Relaxed structures from a DFT study of Ta in place of Al at the 180° domain wall on (11-20) in wurtzite AlN

They can include metastable forms and reference structures, such as a clean host or a free molecule. Learned potentials proposed many of the starting structures, and made any amorphous part.

The defect with the wall at one place (Al119N120Ta, charge +2), relaxed in r2SCAN+rVV10:
240
Lattice="9.9454 0 0 0 10.7515 0 -0.0003 2.6871 23.3518" pbc="T T T"
N 2.79 2.966 0.818
Al 4.706 2.978 0.83
N 7.762 2.967 0.82
Al 9.677 2.978 0.834
N 0.304 4.74 0.818
Al 2.22 4.729 0.829
N 5.276 4.741 0.817
Al 7.191 4.729 0.83
N 2.79 8.341 0.817
N 7.763 8.342 0.818
Al 4.705 8.354 0.829
Al 9.678 8.354 0.83
N 0.305 10.115 0.82
Al 2.22 10.104 0.83
N 5.276 10.117 0.818
Al 7.191 10.104 0.83
N 2.803 0.274 2.349
Al 4.692 0.272 2.347
N 7.775 0.274 2.349
Al 9.665 0.272 2.348
Al 2.206 2.058 2.347
N 5.288 2.057 2.349
Al 7.178 2.058 2.348
Al 4.692 5.648 2.346
Al 9.665 5.648 2.346
N 2.802 5.65 2.348
N 7.775 5.651 2.349
N 0.316 7.432 2.349
Al 2.206 7.434 2.346
N 5.289 7.433 2.349
Al 7.178 7.435 2.347
N 0.316 2.056 2.35
N 2.798 2.957 3.899
Al 4.695 2.959 3.897
N 7.771 2.957 3.899
Al 9.668 2.958 3.896
N 0.312 4.749 3.897
Al 2.209 4.748 3.895
N 5.284 4.75 3.898
Al 7.181 4.748 3.895
N 2.798 8.333 3.899
Al 4.695 8.335 3.896
N 7.771 8.333 3.898
Al 9.668 8.334 3.896
N 0.312 10.125 3.899
Al 2.209 10.123 3.897
N 5.285 10.125 3.899
Al 7.181 10.124 3.897
N 0.316 2.056 5.447
Al 2.206 2.058 5.446
N 5.288 2.057 5.448
Al 7.178 2.058 5.446
Al 4.692 5.648 5.445
Al 9.664 5.648 5.442
N 2.802 5.65 5.447
N 7.774 5.65 5.447
N 0.316 7.432 5.448
Al 2.206 7.434 5.446
N 5.288 7.433 5.448
Al 7.178 7.435 5.445
N 2.802 11.025 5.449
Al 4.692 11.024 5.447
N 7.775 11.026 5.448
Al 9.664 11.023 5.446
N 2.79 2.965 6.98
Al 4.705 2.977 6.965
N 7.762 2.967 6.979
Al 9.676 2.977 6.961
N 0.305 4.739 6.973
Al 2.221 4.726 6.96
N 5.274 4.741 6.979
Al 7.189 4.728 6.96
N 2.789 8.341 6.98
N 7.762 8.342 6.979
Al 4.705 8.355 6.964
Al 9.676 8.355 6.961
N 0.304 10.116 6.979
Al 2.219 10.104 6.964
N 5.275 10.117 6.98
Al 7.19 10.105 6.964
Al 2.893 2.038 8.601
Al 7.863 2.039 8.599
N 4.806 2.054 8.612
N 9.778 2.052 8.607
Al 0.404 5.668 8.584
N 2.317 5.655 8.61
Al 5.378 5.668 8.598
N 7.292 5.655 8.607
Al 2.893 7.417 8.601
N 4.806 7.429 8.612
Al 7.862 7.418 8.599
N 9.777 7.427 8.61
Al 0.405 11.041 8.598
N 2.318 11.028 8.612
Al 5.378 11.042 8.603
N 7.292 11.029 8.61
Al 0.426 2.956 10.11
N 2.314 2.962 10.143
Al 5.397 2.959 10.122
N 7.286 2.962 10.142
Al 2.916 4.741 10.108
N 4.801 4.747 10.143
Al 7.878 4.743 10.108
N 9.77 4.743 10.126
Al 0.424 8.343 10.108
N 2.312 8.335 10.146
Al 5.397 8.34 10.119
N 7.287 8.337 10.142
Al 2.911 10.123 10.122
N 4.799 10.122 10.144
Al 7.879 10.123 10.121
N 9.77 10.12 10.14
Al 0.442 5.666 11.605
Al 2.917 2.054 11.671
N 4.809 2.064 11.694
Al 7.877 2.054 11.671
N 9.777 2.06 11.679
N 2.325 5.644 11.695
N 7.297 5.649 11.683
Al 5.398 5.655 11.667
Al 2.921 7.444 11.675
N 4.811 7.44 11.693
Al 7.879 7.444 11.674
N 9.784 7.438 11.697
Al 0.425 11.023 11.666
N 2.32 11.02 11.693
Al 5.396 11.021 11.68
N 7.293 11.02 11.69
Al 0.444 2.885 13.216
Al 5.4 2.939 13.238
N 7.299 2.948 13.244
N 2.327 2.96 13.246
Al 2.958 4.721 13.187
Al 7.812 4.73 13.203
N 9.767 4.722 13.193
N 2.327 8.333 13.249
Al 5.4 8.345 13.224
N 7.3 8.341 13.238
Al 0.443 8.392 13.184
Al 2.92 10.142 13.237
N 4.812 10.128 13.247
Al 7.879 10.141 13.234
N 9.781 10.145 13.242
N 4.836 4.753 13.251
Al 2.925 2.056 14.799
N 4.815 2.062 14.799
Al 7.882 2.056 14.799
N 9.788 2.074 14.799
Ta 0.377 5.648 14.799
N 2.325 5.646 14.799
Al 5.419 5.646 14.799
N 7.363 5.646 14.799
N 4.837 7.435 14.799
Al 2.959 7.5 14.799
Al 7.813 7.483 14.799
N 9.768 7.504 14.799
Al 0.43 11.021 14.799
N 2.325 11.023 14.799
Al 5.402 11.018 14.799
N 7.302 11.021 14.799
N 4.837 4.753 16.347
N 2.328 8.333 16.349
Al 0.444 2.885 16.381
Al 5.401 2.938 16.359
N 7.3 2.947 16.354
N 2.328 2.96 16.352
Al 2.958 4.721 16.41
Al 7.813 4.73 16.394
N 9.768 4.722 16.404
Al 5.401 8.345 16.373
N 7.3 8.34 16.36
Al 0.444 8.392 16.413
Al 2.92 10.141 16.361
N 4.813 10.128 16.351
Al 7.88 10.14 16.363
N 9.782 10.145 16.356
N 4.81 2.063 17.904
N 2.326 5.645 17.902
N 7.298 5.65 17.915
Al 5.399 5.653 17.933
Al 2.922 7.444 17.924
N 4.812 7.439 17.904
Al 7.88 7.444 17.925
N 9.785 7.437 17.9
Al 0.425 11.022 17.933
N 2.32 11.021 17.904
Al 5.397 11.02 17.92
N 7.294 11.021 17.908
Al 2.918 12.806 17.929
Al 7.878 12.806 17.929
N 9.778 12.81 17.919
Al 0.443 5.666 17.995
Al 0.425 2.954 19.483
N 2.32 2.958 19.456
Al 5.395 2.956 19.472
N 7.292 2.958 19.459
Al 2.915 4.743 19.484
Al 7.877 4.745 19.485
N 9.776 4.746 19.474
N 4.807 4.75 19.457
Al 0.423 8.34 19.485
N 2.318 8.331 19.454
Al 5.396 8.338 19.474
N 7.294 8.332 19.458
Al 2.91 10.124 19.472
N 4.805 10.126 19.456
Al 7.878 10.125 19.473
N 9.776 10.123 19.46
Al 0.423 5.649 21.045
N 2.311 5.649 21.008
Al 5.394 5.65 21.03
N 7.284 5.65 21.011
Al 2.91 7.435 21.027
N 4.798 7.433 21.006
Al 7.879 7.434 21.029
N 9.77 7.431 21.008
Al 0.421 11.023 21.03
N 2.311 11.024 21.006
Al 5.394 11.024 21.025
N 7.284 11.025 21.007
Al 2.909 12.807 21.028
N 4.798 12.809 21.006
Al 7.879 12.808 21.029
N 9.769 12.807 21.011
Al 0.404 2.976 22.548
N 2.318 2.965 22.538
Al 5.377 2.977 22.544
N 7.291 2.966 22.539
Al 2.892 4.726 22.547
N 4.805 4.74 22.539
Al 7.862 4.727 22.549
N 9.777 4.737 22.545
N 2.318 8.341 22.537
N 7.292 8.342 22.539
Al 0.404 8.354 22.547
Al 5.377 8.354 22.544
Al 2.892 10.104 22.544
N 4.805 10.116 22.538
Al 7.863 10.104 22.545
N 9.777 10.115 22.54

The defect with the wall at one place (Al119N120Ta, charge +2), relaxed in r2SCAN+rVV10:
240
Lattice="9.9454 0 0 0 10.7515 0 -0.0003 2.6871 23.3518" pbc="T T T"
N 2.808 2.966 0.816
Al 4.722 2.979 0.809
N 7.782 2.965 0.818
Al 9.696 2.978 0.804
N 0.323 4.74 0.812
Al 2.238 4.728 0.805
N 5.294 4.742 0.818
Al 7.207 4.726 0.806
N 2.808 8.344 0.812
N 7.783 8.343 0.815
Al 4.722 8.356 0.804
Al 9.696 8.356 0.789
N 0.323 10.116 0.815
Al 2.239 10.107 0.805
N 5.294 10.118 0.818
Al 7.207 10.106 0.807
N 2.813 0.274 2.348
Al 4.703 0.277 2.324
Al 9.676 0.28 2.314
N 0.33 2.057 2.346
Al 2.221 2.06 2.326
N 5.301 2.059 2.35
Al 7.189 2.059 2.327
Al 4.704 5.647 2.327
Al 9.674 5.645 2.315
N 2.814 5.651 2.347
N 7.786 5.65 2.349
N 0.33 7.431 2.332
Al 2.222 7.432 2.314
N 5.299 7.435 2.349
Al 7.184 7.43 2.314
N 7.788 0.272 2.351
Al 9.658 8.355 3.81
N 2.807 2.957 3.896
Al 4.704 2.958 3.886
N 7.78 2.957 3.899
Al 9.675 2.96 3.872
N 0.323 4.748 3.885
Al 2.223 4.743 3.877
Al 7.183 4.742 3.877
N 5.291 4.753 3.899
N 2.803 8.338 3.888
Al 4.702 8.343 3.873
N 7.775 8.333 3.901
N 0.316 10.126 3.903
Al 2.221 10.133 3.88
N 5.289 10.128 3.899
Al 7.179 10.132 3.881
N 0.319 2.082 5.448
Al 2.221 2.078 5.44
Al 7.18 2.079 5.442
Al 4.7 5.627 5.444
Al 9.656 5.573 5.422
N 0.333 7.41 5.399
Al 2.288 7.419 5.409
Al 7.142 7.409 5.392
N 2.8 11.029 5.444
Al 4.7 11.033 5.43
Al 9.657 11.08 5.389
N 5.288 2.065 5.453
N 2.8 5.636 5.45
N 7.772 5.649 5.452
N 5.264 7.442 5.456
N 7.773 11.022 5.455
N 2.798 2.958 7.005
Al 4.697 2.955 7.005
N 7.775 2.96 7.005
Al 9.669 2.958 7.005
Al 2.217 4.745 7.005
Al 7.175 4.744 7.005
N 0.311 4.762 7.005
N 5.284 4.751 7.005
N 2.736 8.334 7.005
Al 4.68 8.334 7.005
N 7.775 8.334 7.005
Ta 9.723 8.337 7.004
N 5.263 10.123 7.005
N 0.332 10.193 7.005
Al 2.286 10.171 7.005
Al 7.141 10.189 7.005
N 0.318 2.083 8.562
Al 2.22 2.078 8.569
N 5.287 2.065 8.557
Al 7.179 2.078 8.567
N 2.799 5.636 8.559
Al 4.699 5.627 8.565
N 7.771 5.649 8.557
Al 9.655 5.573 8.587
N 0.332 7.41 8.61
Al 2.287 7.418 8.6
N 5.263 7.442 8.553
Al 7.141 7.409 8.616
N 2.799 11.029 8.566
Al 4.699 11.033 8.579
N 7.772 11.022 8.555
Al 9.655 11.081 8.619
N 2.806 2.958 10.114
Al 4.703 2.957 10.126
N 7.779 2.958 10.111
Al 9.674 2.959 10.139
N 0.321 4.747 10.124
Al 2.222 4.743 10.135
Al 7.182 4.743 10.135
N 5.29 4.752 10.11
N 2.801 8.338 10.121
Al 4.7 8.342 10.138
N 7.774 8.333 10.107
N 0.314 10.125 10.106
Al 2.22 10.133 10.131
N 5.287 10.127 10.11
Al 7.178 10.133 10.13
Al 9.657 8.354 10.2
N 0.323 2.06 11.666
Al 2.222 2.062 11.679
N 5.294 2.062 11.662
Al 7.189 2.062 11.678
N 2.807 5.646 11.665
Al 4.704 5.645 11.678
N 7.78 5.646 11.662
Al 9.675 5.642 11.689
N 0.323 7.435 11.68
Al 2.223 7.433 11.691
N 5.293 7.439 11.662
Al 7.184 7.432 11.69
N 2.806 11.02 11.664
Al 4.703 11.026 11.68
N 7.782 11.019 11.66
Al 9.676 11.029 11.69
N 2.816 2.962 13.213
Al 4.706 2.961 13.231
N 7.789 2.961 13.211
Al 9.678 2.96 13.236
N 0.33 4.744 13.217
Al 2.22 4.745 13.235
N 5.302 4.746 13.211
Al 7.191 4.744 13.234
N 2.816 8.338 13.217
Al 4.705 8.338 13.236
N 7.788 8.338 13.214
N 0.329 10.119 13.214
Al 2.22 10.123 13.235
N 5.301 10.122 13.212
Al 7.19 10.123 13.233
Al 9.677 8.338 13.251
Al 7.208 2.041 14.749
N 0.322 2.052 14.745
N 5.295 2.053 14.743
N 2.808 5.654 14.745
N 7.781 5.654 14.744
N 5.295 7.428 14.744
N 2.808 11.03 14.745
N 7.781 11.03 14.743
Al 2.237 2.041 14.751
Al 4.723 5.665 14.75
Al 9.696 5.664 14.754
N 0.323 7.426 14.751
Al 2.238 7.416 14.755
Al 7.208 7.415 14.753
Al 4.723 11.043 14.75
Al 9.695 11.043 14.753
Al 0.423 2.978 16.388
N 2.337 2.966 16.376
Al 5.395 2.978 16.386
N 7.31 2.965 16.375
Al 2.909 4.728 16.387
N 4.824 4.74 16.375
Al 7.88 4.728 16.387
N 9.796 4.739 16.377
N 2.338 8.342 16.378
N 7.31 8.341 16.376
Al 0.424 8.354 16.391
Al 5.395 8.354 16.387
Al 2.91 10.105 16.387
N 4.824 10.117 16.375
Al 7.88 10.104 16.387
N 9.796 10.115 16.375
Al 0.435 5.647 17.905
N 2.325 5.65 17.907
Al 5.408 5.648 17.905
N 7.298 5.65 17.907
Al 2.922 7.434 17.906
N 4.812 7.432 17.907
Al 7.894 7.434 17.905
N 9.784 7.431 17.908
Al 0.436 11.024 17.904
N 2.325 11.026 17.906
Al 5.408 11.024 17.904
N 7.298 11.025 17.906
Al 2.922 12.81 17.904
N 4.812 12.808 17.906
Al 7.894 12.81 17.904
N 9.784 12.807 17.907
Al 0.433 2.958 19.453
N 2.329 2.957 19.456
Al 5.405 2.959 19.454
N 7.302 2.957 19.456
Al 2.919 4.747 19.454
N 4.816 4.749 19.456
Al 7.892 4.747 19.454
N 9.788 4.749 19.456
Al 0.433 8.334 19.454
N 2.329 8.333 19.457
Al 5.405 8.334 19.454
N 7.302 8.332 19.457
Al 2.919 10.123 19.453
N 4.816 10.125 19.456
Al 7.892 10.123 19.453
N 9.788 10.124 19.454
Al 0.436 5.647 21.003
N 2.325 5.65 21.006
Al 5.408 5.647 21.004
N 7.298 5.649 21.006
Al 2.922 7.434 21.003
N 4.812 7.432 21.006
Al 7.894 7.433 21.004
N 9.784 7.431 21.005
Al 0.436 11.023 20.999
N 2.326 11.026 21.004
Al 5.408 11.024 21.003
N 7.298 11.025 21.005
Al 2.923 12.81 21.003
N 4.812 12.808 21.006
Al 7.894 12.81 21.003
N 9.785 12.807 21.005
Al 0.424 2.979 22.519
N 2.338 2.966 22.536
Al 5.395 2.979 22.522
N 7.311 2.965 22.538
Al 2.91 4.729 22.522
N 4.825 4.741 22.538
Al 7.881 4.728 22.522
N 9.796 4.74 22.536
N 2.338 8.342 22.536
N 7.31 8.34 22.538
Al 0.424 8.352 22.518
Al 5.395 8.353 22.522
Al 2.911 10.104 22.518
N 4.826 10.116 22.537
Al 7.879 10.102 22.518
N 9.795 10.114 22.53

The defect with the wall at one place (Al119N120Ta, charge +2), relaxed in r2SCAN+rVV10:
240
Lattice="9.9454 0 0 0 10.7515 0 -0.0003 2.6871 23.3518" pbc="T T T"
N 2.795 2.966 0.816
Al 4.71 2.977 0.818
N 7.768 2.966 0.816
Al 9.682 2.977 0.818
N 0.309 4.739 0.816
Al 2.224 4.728 0.819
N 5.281 4.739 0.816
Al 7.196 4.728 0.819
N 2.795 8.341 0.816
N 7.768 8.342 0.816
Al 4.71 8.353 0.819
Al 9.682 8.352 0.819
N 0.309 10.114 0.814
Al 2.224 10.104 0.817
N 5.281 10.115 0.815
Al 7.195 10.104 0.817
N 2.806 0.274 2.345
Al 4.696 0.272 2.335
N 7.779 0.274 2.345
Al 9.668 0.271 2.332
N 0.32 2.055 2.346
Al 2.21 2.058 2.336
N 5.292 2.056 2.347
Al 7.182 2.058 2.336
N 2.806 5.649 2.347
Al 4.696 5.647 2.337
N 7.779 5.649 2.347
Al 9.668 5.646 2.336
N 0.32 7.43 2.346
Al 2.21 7.433 2.336
N 5.292 7.432 2.347
Al 7.182 7.433 2.336
N 2.801 2.955 3.897
Al 4.698 2.959 3.885
N 7.774 2.956 3.897
Al 9.671 2.958 3.884
N 0.315 4.748 3.896
Al 2.212 4.747 3.886
N 5.287 4.749 3.897
Al 7.184 4.747 3.886
N 2.801 8.331 3.897
Al 4.698 8.333 3.886
N 7.774 8.332 3.896
Al 9.671 8.332 3.882
N 0.315 10.123 3.891
Al 2.212 10.122 3.882
N 5.287 10.124 3.896
Al 7.183 10.122 3.881
N 0.318 2.054 5.447
Al 2.209 2.058 5.436
N 5.29 2.057 5.447
Al 7.179 2.059 5.434
N 2.804 5.647 5.447
Al 4.695 5.647 5.438
N 7.777 5.649 5.447
Al 9.667 5.646 5.434
N 0.319 7.43 5.443
Al 2.209 7.431 5.436
N 5.291 7.432 5.446
Al 7.18 7.432 5.434
N 2.805 11.025 5.444
Al 4.695 11.024 5.433
N 7.776 11.025 5.442
Al 9.664 11.024 5.421
Al 9.673 2.983 6.947
Al 9.674 8.35 6.946
Al 2.231 10.094 6.944
Al 7.187 10.102 6.945
N 2.789 2.961 6.981
Al 4.706 2.98 6.955
N 7.763 2.965 6.978
N 0.306 4.738 6.976
Al 2.223 4.727 6.957
N 5.275 4.741 6.98
Al 7.189 4.73 6.957
N 2.793 8.336 6.98
N 7.762 8.343 6.976
Al 4.711 8.35 6.958
N 0.311 10.112 6.959
N 5.273 10.118 6.979
Al 0.415 11.064 8.528
Al 2.905 2.045 8.599
N 4.812 2.055 8.611
Al 7.858 2.051 8.596
N 9.779 2.057 8.617
Al 0.406 5.666 8.588
N 2.319 5.65 8.611
Al 5.38 5.663 8.602
N 7.294 5.652 8.607
Al 2.903 7.406 8.594
N 4.811 7.43 8.611
Al 7.859 7.411 8.591
N 9.777 7.426 8.596
N 2.317 11.029 8.612
Al 5.384 11.049 8.589
N 7.3 11.034 8.598
Al 0.442 3.019 10.076
N 2.318 2.959 10.147
Al 5.397 2.971 10.118
N 7.289 2.969 10.137
N 4.803 4.748 10.145
Al 2.917 4.762 10.13
Al 7.877 4.762 10.129
N 9.772 4.766 10.141
Al 0.442 8.265 10.109
N 2.319 8.338 10.143
Al 5.398 8.317 10.132
N 7.29 8.327 10.142
Al 2.954 10.093 10.075
N 4.825 10.126 10.147
Al 7.813 10.103 10.096
N 9.757 10.094 10.088
Al 2.955 2.123 11.697
N 4.833 2.059 11.695
Al 7.81 2.106 11.696
N 9.764 2.127 11.696
Al 0.427 5.646 11.696
N 2.321 5.647 11.695
Al 5.399 5.643 11.697
N 7.298 5.645 11.695
Al 2.921 7.431 11.696
N 4.812 7.439 11.695
Al 7.879 7.432 11.696
N 9.785 7.451 11.694
Ta 0.373 11.024 11.694
N 2.321 11.021 11.695
Al 5.415 11.021 11.695
N 7.359 11.021 11.694
N 2.325 2.958 13.245
N 4.81 4.752 13.247
N 2.326 8.336 13.248
N 7.298 8.323 13.25
N 4.835 10.129 13.243
Al 0.442 3.016 13.31
Al 5.398 2.968 13.269
N 7.298 2.964 13.256
Al 2.918 4.766 13.257
Al 7.878 4.765 13.259
N 9.78 4.77 13.252
Al 0.442 8.261 13.277
Al 5.399 8.314 13.255
Al 2.956 10.096 13.306
Al 7.81 10.106 13.289
N 9.766 10.099 13.3
Al 2.921 2.068 14.82
N 4.811 2.063 14.801
Al 7.88 2.068 14.821
N 9.785 2.061 14.797
Al 0.425 5.646 14.829
N 2.32 5.645 14.801
Al 5.396 5.644 14.816
N 7.293 5.645 14.804
Al 2.917 7.429 14.825
N 4.809 7.439 14.8
Al 7.877 7.43 14.824
N 9.778 7.434 14.814
N 2.325 11.02 14.798
Al 5.399 11.029 14.828
N 7.298 11.025 14.811
Al 0.443 11.042 14.89
Al 0.424 2.964 16.382
N 2.318 2.956 16.35
Al 5.397 2.961 16.372
N 7.294 2.957 16.354
Al 2.911 4.749 16.369
N 4.806 4.749 16.352
Al 7.878 4.75 16.37
N 9.777 4.747 16.355
Al 0.425 8.329 16.381
N 2.32 8.334 16.352
Al 5.396 8.331 16.369
N 7.293 8.334 16.354
Al 2.916 10.119 16.381
N 4.808 10.125 16.352
Al 7.877 10.121 16.382
N 9.777 10.121 16.369
Al 2.908 2.062 17.92
N 4.804 2.06 17.903
Al 0.42 5.644 17.923
N 2.317 5.645 17.903
Al 5.392 5.645 17.918
N 7.29 5.645 17.905
Al 2.908 7.434 17.921
N 4.804 7.436 17.903
Al 7.878 7.435 17.922
N 9.775 7.434 17.909
Al 0.421 11.021 17.937
N 2.317 11.022 17.905
Al 5.393 11.022 17.923
N 7.29 11.022 17.909
Al 7.878 12.813 17.922
N 9.776 12.809 17.906
Al 0.419 2.958 19.468
N 2.316 2.956 19.456
Al 5.392 2.958 19.466
N 7.288 2.957 19.457
Al 2.906 4.748 19.465
N 4.802 4.748 19.456
Al 7.877 4.748 19.466
N 9.774 4.747 19.458
Al 0.419 8.331 19.47
N 2.316 8.332 19.456
Al 5.392 8.333 19.465
N 7.288 8.332 19.458
Al 2.906 10.122 19.468
N 4.802 10.124 19.457
Al 7.877 10.122 19.47
N 9.774 10.122 19.463
Al 0.421 5.646 21.018
N 2.311 5.649 21.005
Al 5.394 5.647 21.017
N 7.284 5.649 21.006
Al 2.908 7.433 21.018
N 4.797 7.431 21.005
Al 7.88 7.432 21.018
N 9.77 7.43 21.008
Al 0.422 11.023 21.022
N 2.311 11.024 21.006
Al 5.394 11.023 21.018
N 7.283 11.025 21.008
Al 2.908 12.809 21.017
N 4.797 12.807 21.005
Al 7.88 12.809 21.018
N 9.77 12.806 21.006
Al 0.408 2.977 22.534
N 2.322 2.965 22.536
Al 5.38 2.977 22.534
N 7.295 2.965 22.537
Al 2.894 4.728 22.534
N 4.809 4.739 22.536
Al 7.866 4.728 22.534
N 9.781 4.738 22.537
N 2.322 8.341 22.537
N 7.294 8.341 22.537
Al 0.407 8.351 22.536
Al 5.38 8.352 22.535
Al 2.894 10.103 22.535
N 4.808 10.114 22.537
Al 7.866 10.103 22.536
N 9.781 10.113 22.538

The defect with the wall at one place (Al119N120Ta, charge +2), relaxed in r2SCAN+rVV10:
240
Lattice="9.9454 0 0 0 10.7515 0 -0.0003 2.6871 23.3518" pbc="T T T"
N 2.797 2.966 0.816
Al 4.711 2.977 0.818
N 7.769 2.966 0.816
Al 9.684 2.977 0.819
N 0.311 4.739 0.816
Al 2.225 4.728 0.819
N 5.283 4.739 0.816
Al 7.197 4.728 0.819
N 2.797 8.342 0.816
N 7.769 8.342 0.816
Al 4.711 8.353 0.819
Al 9.684 8.352 0.819
N 0.311 10.114 0.814
Al 2.225 10.104 0.818
N 5.283 10.115 0.815
Al 7.197 10.104 0.817
N 2.808 0.274 2.347
Al 4.698 0.272 2.334
N 7.781 0.274 2.345
Al 9.67 0.272 2.331
N 0.322 2.055 2.347
Al 2.212 2.058 2.335
N 5.294 2.056 2.347
Al 7.184 2.058 2.334
N 2.808 5.649 2.348
Al 4.698 5.648 2.336
N 7.781 5.649 2.347
Al 9.67 5.647 2.335
N 0.322 7.431 2.346
Al 2.212 7.433 2.335
N 5.294 7.432 2.347
Al 7.184 7.433 2.335
N 2.804 2.957 3.897
Al 4.701 2.958 3.887
N 7.777 2.957 3.895
Al 9.674 2.958 3.886
N 0.318 4.747 3.896
Al 2.215 4.748 3.889
N 5.29 4.749 3.896
Al 7.187 4.748 3.887
N 2.804 8.332 3.896
Al 4.701 8.333 3.888
N 7.777 8.333 3.895
Al 9.674 8.331 3.885
N 0.319 10.122 3.89
Al 2.216 10.123 3.886
N 5.29 10.124 3.895
Al 7.186 10.123 3.883
N 0.317 2.059 5.449
Al 2.214 2.06 5.431
N 5.289 2.061 5.449
Al 7.185 2.061 5.428
Al 4.7 5.645 5.433
N 7.777 5.644 5.448
Al 9.673 5.644 5.43
N 0.317 7.435 5.446
Al 2.215 7.434 5.43
N 5.29 7.437 5.449
Al 7.186 7.434 5.429
N 2.802 11.021 5.45
Al 4.698 11.023 5.428
N 7.777 11.021 5.445
Al 9.673 11.022 5.416
N 2.803 5.644 5.45
N 2.803 2.957 7.001
Al 4.694 2.963 6.984
N 7.781 2.961 6.995
Al 9.668 2.966 6.978
N 0.321 4.742 6.998
Al 2.212 4.746 6.989
N 5.291 4.745 6.998
Al 7.179 4.747 6.984
N 2.806 8.338 6.997
Al 4.696 8.333 6.986
N 7.778 8.338 6.997
Al 9.666 8.332 6.977
N 0.32 10.119 6.987
Al 2.214 10.12 6.984
N 5.29 10.121 6.995
Al 7.173 10.116 6.968
Al 9.647 11.062 8.438
N 0.307 2.05 8.537
Al 2.235 2.037 8.51
N 5.276 2.06 8.531
Al 7.185 2.056 8.502
N 2.793 5.649 8.532
Al 4.71 5.662 8.511
N 7.762 5.653 8.524
Al 9.672 5.667 8.498
N 0.312 7.424 8.515
Al 2.232 7.409 8.5
N 5.274 7.431 8.531
Al 7.187 7.411 8.501
N 2.799 11.021 8.539
Al 4.721 11.049 8.5
N 7.755 11.034 8.52
Al 0.421 3.041 10.109
Al 5.382 2.99 10.149
Al 0.415 8.279 10.143
Al 2.95 10.066 10.12
Al 7.779 10.095 10.115
N 9.766 10.084 10.109
N 2.321 2.966 10.166
N 7.3 2.974 10.152
Al 2.902 4.743 10.161
N 4.811 4.745 10.166
Al 7.859 4.748 10.156
N 9.777 4.769 10.162
N 2.319 8.338 10.167
Al 5.386 8.33 10.162
N 7.304 8.329 10.158
N 4.846 10.119 10.163
Al 2.954 2.12 11.691
N 4.826 2.056 11.696
Al 7.811 2.107 11.692
N 9.755 2.128 11.694
Al 0.426 5.648 11.695
N 2.313 5.649 11.699
Al 5.397 5.644 11.694
N 7.289 5.65 11.698
Al 2.919 7.426 11.693
N 4.804 7.434 11.698
Al 7.878 7.43 11.693
N 9.775 7.444 11.703
Ta 0.375 11.027 11.687
N 2.324 11.022 11.693
Al 5.416 11.024 11.693
N 7.35 11.027 11.693
N 2.323 2.955 13.244
N 4.807 4.752 13.248
N 2.324 8.334 13.249
N 7.295 8.324 13.249
N 4.833 10.129 13.243
Al 0.44 3.017 13.311
Al 5.396 2.969 13.27
N 7.295 2.964 13.255
Al 2.916 4.763 13.259
Al 7.875 4.764 13.261
N 9.776 4.77 13.254
Al 0.44 8.262 13.28
Al 5.396 8.315 13.258
Al 2.955 10.094 13.309
Al 7.809 10.106 13.287
N 9.765 10.099 13.294
Al 2.919 2.068 14.819
N 4.809 2.062 14.8
Al 7.877 2.069 14.819
N 9.782 2.06 14.796
Al 0.422 5.646 14.829
N 2.317 5.644 14.802
Al 5.394 5.644 14.816
N 7.291 5.645 14.804
Al 2.915 7.429 14.825
N 4.807 7.438 14.801
Al 7.875 7.431 14.824
N 9.775 7.434 14.816
N 2.323 11.02 14.797
Al 5.398 11.029 14.827
N 7.297 11.025 14.809
Al 0.44 11.041 14.887
N 2.317 2.955 16.35
Al 0.422 2.963 16.382
Al 5.395 2.961 16.372
N 7.293 2.956 16.354
Al 2.909 4.749 16.369
N 4.804 4.748 16.352
Al 7.877 4.75 16.37
N 9.775 4.747 16.356
Al 0.424 8.329 16.381
N 2.319 8.334 16.353
Al 5.394 8.331 16.369
N 7.291 8.334 16.354
Al 2.914 10.119 16.381
N 4.806 10.125 16.352
Al 7.876 10.121 16.381
N 9.776 10.121 16.367
Al 2.907 2.062 17.92
N 4.803 2.06 17.903
Al 0.419 5.644 17.923
N 2.316 5.644 17.904
Al 5.391 5.645 17.919
N 7.288 5.645 17.905
Al 2.907 7.434 17.921
N 4.803 7.436 17.904
Al 7.877 7.435 17.922
N 9.775 7.434 17.909
Al 0.42 11.021 17.936
N 2.316 11.022 17.905
Al 5.392 11.022 17.922
N 7.289 11.022 17.908
Al 7.877 12.813 17.921
N 9.775 12.809 17.905
Al 0.419 2.958 19.468
N 2.315 2.956 19.456
Al 5.391 2.958 19.466
N 7.288 2.957 19.457
Al 2.905 4.747 19.465
N 4.802 4.748 19.456
Al 7.877 4.748 19.466
N 9.774 4.747 19.458
Al 0.419 8.331 19.47
N 2.316 8.332 19.457
Al 5.391 8.333 19.465
N 7.288 8.332 19.458
Al 2.906 10.122 19.468
N 4.802 10.124 19.457
Al 7.876 10.122 19.47
N 9.774 10.122 19.463
Al 0.422 5.646 21.018
N 2.311 5.649 21.006
Al 5.394 5.647 21.017
N 7.284 5.649 21.006
Al 2.908 7.433 21.018
N 4.798 7.432 21.006
Al 7.88 7.433 21.018
N 9.77 7.43 21.008
Al 0.422 11.023 21.022
N 2.312 11.025 21.006
Al 5.394 11.023 21.018
N 7.284 11.025 21.007
Al 2.909 12.809 21.017
N 4.798 12.807 21.005
Al 7.88 12.809 21.018
N 9.77 12.806 21.006
Al 0.409 2.976 22.534
N 2.323 2.966 22.536
Al 5.381 2.977 22.534
N 7.295 2.966 22.536
Al 2.895 4.728 22.534
N 4.809 4.739 22.537
Al 7.867 4.728 22.534
N 9.782 4.738 22.537
N 2.323 8.341 22.537
N 7.295 8.341 22.537
Al 0.408 8.351 22.536
Al 5.381 8.352 22.534
Al 2.895 10.103 22.535
N 4.809 10.114 22.537
Al 7.867 10.103 22.535
N 9.782 10.113 22.538
